Relaxed structures: Pnma SrNbO3(010) on Fm-3m Pb(100)

2 cells of SrNbO3(010) on 5 of Pb(100), with [101] along [01-3]; the film is strained by −2.2% and −2.4% in the plane and +1.9% along its normal. The learned potential PET-MAD placed the film on the substrate, for up to three pairs of terminations. DFT then relaxed up to 6 Å on each side of the interface, with the rest of the substrate held and the rest of the film rigid, and the same atoms of each slab alone.

The interface (12 Nb, 36 O, 25 Pb and 12 Sr atoms), relaxed in r2SCAN+rVV10:
85
Lattice="3.5091 7.0181 0 -7.0181 3.5091 0 0 0 35.84" pbc="T T F"
Pb -3.511 3.505 6.503
Pb -0.002 3.505 6.503
Pb -3.511 7.014 6.503
Pb -0.002 7.014 6.503
Pb 3.507 7.014 6.503
Pb -1.76 1.749 8.873
Pb -5.269 5.258 8.873
Pb -1.76 5.258 8.873
Pb 1.749 5.258 8.873
Pb -1.76 8.767 8.873
Pb 0 0 11.436
Pb -3.509 3.509 11.436
Pb 0 3.509 11.436
Pb -3.509 7.018 11.436
Pb 0 7.018 11.436
Pb -1.744 1.766 13.847
Pb -1.778 5.303 13.844
Pb 1.746 5.252 13.831
Pb -5.285 5.237 13.887
Pb -1.737 8.78 13.89
Pb -3.467 3.522 15.982
Pb 0.08 3.47 16.132
Pb -0.042 6.909 16.138
Pb 3.358 7.058 16.167
Pb -3.48 7.152 16.163
Nb 0.054 1.806 19.059
Nb -3.463 3.562 19.051
O 0.927 3.565 19.107
O -5.209 4.45 19.093
Nb 1.799 5.313 19.11
O 0.059 6.197 19.105
Nb -1.702 7.073 19.061
O -0.843 8.828 19.106
O -1.707 2.673 19.193
O -2.574 5.312 19.182
O 2.684 7.062 19.238
O -3.461 7.947 19.249
Sr -0.838 4.443 20.962
Sr -4.341 6.185 20.967
Sr 0.916 7.965 20.965
Sr -2.565 9.716 20.968
O 0.127 1.821 21.093
O -3.525 3.534 21.091
O 1.721 5.278 21.108
O -1.624 7.066 21.093
Nb 0.045 1.792 23.109
O -1.526 3.027 23.058
Nb -3.45 3.547 23.112
Nb 1.812 5.301 23.118
O -2.933 5.48 23.073
Nb -1.708 7.053 23.109
O 2.332 7.235 23.071
O -3.281 8.288 23.056
O 1.266 3.38 23.198
O -5.38 4.092 23.201
O -0.117 5.847 23.213
O -0.488 8.645 23.188
O -0.072 1.786 25.197
O -3.341 3.591 25.197
Sr -0.808 4.361 25.152
O 1.922 5.345 25.197
Sr -4.327 6.105 25.153
O -1.827 7.05 25.197
Sr 0.937 7.86 25.153
Sr -2.562 9.625 25.152
O 1.276 3.378 27.148
O -5.387 4.083 27.128
O -0.124 5.838 27.128
O -0.479 8.642 27.148
Nb 0.047 1.801 27.256
O -1.529 3.025 27.342
Nb -3.455 3.557 27.257
Nb 1.808 5.311 27.257
O -2.931 5.483 27.326
Nb -1.708 7.065 27.256
O 2.332 7.237 27.326
O -3.284 8.289 27.342
Sr -0.81 4.533 29.223
Sr -4.4 6.247 29.221
Sr 0.864 8.001 29.221
Sr -2.565 9.796 29.223
O 0.212 1.784 29.29
O -3.596 3.471 29.291
O 1.667 5.225 29.291
O -1.543 7.047 29.29

The strained slab of Pnma SrNbO3(010) alone (12 Nb, 36 O and 12 Sr atoms), relaxed in r2SCAN+rVV10:
60
Lattice="3.5091 7.0181 0 -7.0181 3.5091 0 0 0 24" pbc="T T F"
O 0.947 3.553 6.864
O -5.225 4.42 6.853
O -2.604 5.328 6.945
O 0.039 6.175 6.853
O 2.659 7.083 6.945
O -0.808 8.817 6.864
Nb 0.058 1.812 6.975
O -1.696 2.706 6.955
Nb -3.47 3.563 6.975
Nb 1.793 5.317 6.975
Nb -1.697 7.076 6.975
O -3.45 7.97 6.955
Sr -0.836 4.454 8.821
Sr -4.337 6.211 8.823
Sr 0.927 7.965 8.823
Sr -2.59 9.717 8.821
O 0.123 1.813 8.914
O -3.53 3.536 8.914
O 1.733 5.291 8.914
O -1.631 7.076 8.913
Nb 0.047 1.791 10.947
O -1.532 3.012 10.866
Nb -3.452 3.547 10.948
Nb 1.812 5.302 10.948
O -2.92 5.473 10.882
Nb -1.708 7.055 10.947
O 2.343 7.227 10.882
O -3.287 8.276 10.866
O 1.262 3.382 11
O -5.377 4.095 11.014
O -0.114 5.85 11.014
O -0.493 8.646 11
O -0.072 1.787 13.018
O -3.341 3.591 13.019
Sr -0.807 4.362 12.973
O 1.923 5.346 13.019
Sr -4.326 6.106 12.975
O -1.826 7.05 13.018
Sr 0.937 7.86 12.975
Sr -2.562 9.626 12.973
O -5.387 4.084 14.949
O -0.123 5.839 14.949
O 1.276 3.379 14.97
O -0.478 8.643 14.97
Nb 0.047 1.802 15.077
Nb -3.455 3.558 15.078
Nb 1.809 5.312 15.078
O -2.931 5.483 15.148
Nb -1.707 7.066 15.077
O 2.333 7.238 15.148
O -1.529 3.026 15.163
O -3.283 8.29 15.163
Sr -0.81 4.533 17.044
Sr -4.399 6.247 17.043
Sr 0.864 8.002 17.043
Sr -2.564 9.797 17.044
O 0.212 1.784 17.112
O -3.596 3.471 17.112
O 1.668 5.226 17.112
O -1.542 7.048 17.112

The interface (12 Nb, 36 O, 25 Pb and 12 Sr atoms), relaxed in r2SCAN+rVV10:
85
Lattice="3.5091 7.0181 0 -7.0181 3.5091 0 0 0 38.4" pbc="T T F"
Pb -3.511 3.505 7.559
Pb -0.002 3.505 7.559
Pb -3.511 7.014 7.559
Pb -0.002 7.014 7.559
Pb 3.507 7.014 7.559
Pb -1.76 1.749 9.929
Pb -5.269 5.258 9.929
Pb -1.76 5.258 9.929
Pb 1.749 5.258 9.929
Pb -1.76 8.767 9.929
Pb 0 0 12.492
Pb -3.509 3.509 12.492
Pb 0 3.509 12.492
Pb -3.509 7.018 12.492
Pb 0 7.018 12.492
Pb -1.774 1.764 14.94
Pb 1.776 5.249 14.935
Pb -5.266 5.294 14.941
Pb -1.798 5.25 14.96
Pb -1.761 8.739 14.962
Pb -7.006 3.529 17.057
Pb -3.553 3.497 17.147
Pb -0.021 3.534 17.103
Pb 0.012 6.98 17.085
Pb -3.525 6.997 17.225
Sr 1.152 2.429 20.35
Sr -2.197 4.378 20.389
Sr 2.875 6.02 20.389
Sr -0.61 7.917 20.448
O -1.233 1.58 20.598
O -5.214 3.299 20.609
O 0.248 5.033 20.592
O -3 6.941 20.597
O -3.03 2.834 22.37
O -4.402 5.301 22.435
Nb -1.431 1.619 22.502
Nb -4.959 3.38 22.508
O 2.257 4.593 22.491
Nb 0.329 5.12 22.508
Nb -3.181 6.886 22.507
O 0.856 7.05 22.469
O -0.238 3.211 22.661
O -1.591 5.67 22.651
O -1.98 8.476 22.702
O 0.158 0.439 22.754
O -1.581 1.619 24.577
O -4.799 3.412 24.577
Sr -2.285 4.184 24.584
O 0.427 5.157 24.58
Sr -5.808 5.924 24.581
O -3.294 6.837 24.579
Sr -0.537 7.684 24.603
Sr -4.042 9.434 24.6
O 0.163 0.403 26.571
Nb -1.435 1.604 26.649
O -0.222 3.195 26.593
Nb -4.931 3.36 26.649
Nb 0.332 5.114 26.649
O -1.591 5.667 26.571
Nb -3.19 6.867 26.649
O -1.977 8.459 26.593
O -3.014 2.823 26.731
O 2.25 4.577 26.731
O -4.397 5.283 26.714
O 0.866 7.037 26.714
O -1.365 1.616 28.689
O -5.006 3.344 28.688
O 0.258 5.098 28.688
O -3.119 6.88 28.689
Sr 1.193 2.513 28.8
Sr -2.322 4.268 28.803
Sr 2.942 6.023 28.803
Sr -0.561 7.777 28.8
O -3.197 2.494 30.646
O 2.067 4.248 30.646
O 0.323 0.761 30.728
Nb -1.431 1.631 30.66
Nb -4.954 3.383 30.66
O -0.573 3.386 30.719
O -4.06 5.13 30.656
Nb 0.309 5.137 30.66
O -1.432 6.025 30.728
Nb -3.185 6.894 30.66
O 1.204 6.884 30.656
O -2.328 8.65 30.719

The strained slab of Pnma SrNbO3(010) alone (12 Nb, 36 O and 12 Sr atoms), relaxed in r2SCAN+rVV10:
60
Lattice="3.5091 7.0181 0 -7.0181 3.5091 0 0 0 24" pbc="T T F"
O -1.302 1.611 6.937
O -5.06 3.309 6.937
O 0.204 5.063 6.937
O -3.056 6.875 6.938
Sr 1.145 2.528 6.988
Sr -2.29 4.316 6.986
Sr 2.974 6.071 6.986
Sr -0.609 7.792 6.988
O -3.024 2.814 8.847
O 2.24 4.569 8.847
Nb -1.437 1.609 8.923
Nb -4.941 3.365 8.923
Nb 0.323 5.119 8.923
O -4.394 5.281 8.864
Nb -3.191 6.873 8.923
O 0.869 7.035 8.865
O 0.158 0.405 9.032
O -0.23 3.199 9.016
O -1.596 5.669 9.032
O -1.984 8.463 9.016
O -1.534 1.593 10.963
Sr 1.205 2.422 11.012
O -4.845 3.388 10.963
Sr -2.291 4.184 11.011
O 0.419 5.143 10.963
O -3.288 6.856 10.963
Sr -0.549 7.686 11.012
Sr -4.046 9.447 11.011
O 0.16 0.401 12.958
Nb -1.438 1.601 13.037
O -0.226 3.192 12.98
Nb -4.934 3.357 13.036
Nb 0.329 5.112 13.036
O -1.594 5.664 12.958
Nb -3.193 6.865 13.037
O -1.98 8.456 12.98
O -3.017 2.82 13.119
O 2.247 4.575 13.119
O -4.401 5.28 13.102
O 0.863 7.035 13.102
O -1.368 1.614 15.076
O -5.009 3.341 15.076
O 0.254 5.096 15.076
O -3.122 6.878 15.076
Sr 1.19 2.511 15.188
Sr -2.325 4.266 15.191
Sr 2.939 6.02 15.191
Sr -0.565 7.774 15.188
Nb -1.434 1.628 17.048
O -3.2 2.491 17.034
Nb -4.958 3.38 17.047
O 2.063 4.246 17.034
O -4.063 5.127 17.043
Nb 0.306 5.135 17.047
Nb -3.188 6.892 17.048
O 1.2 6.882 17.043
O 0.32 0.758 17.116
O -0.577 3.384 17.107
O -1.435 6.022 17.116
O -2.331 8.647 17.107
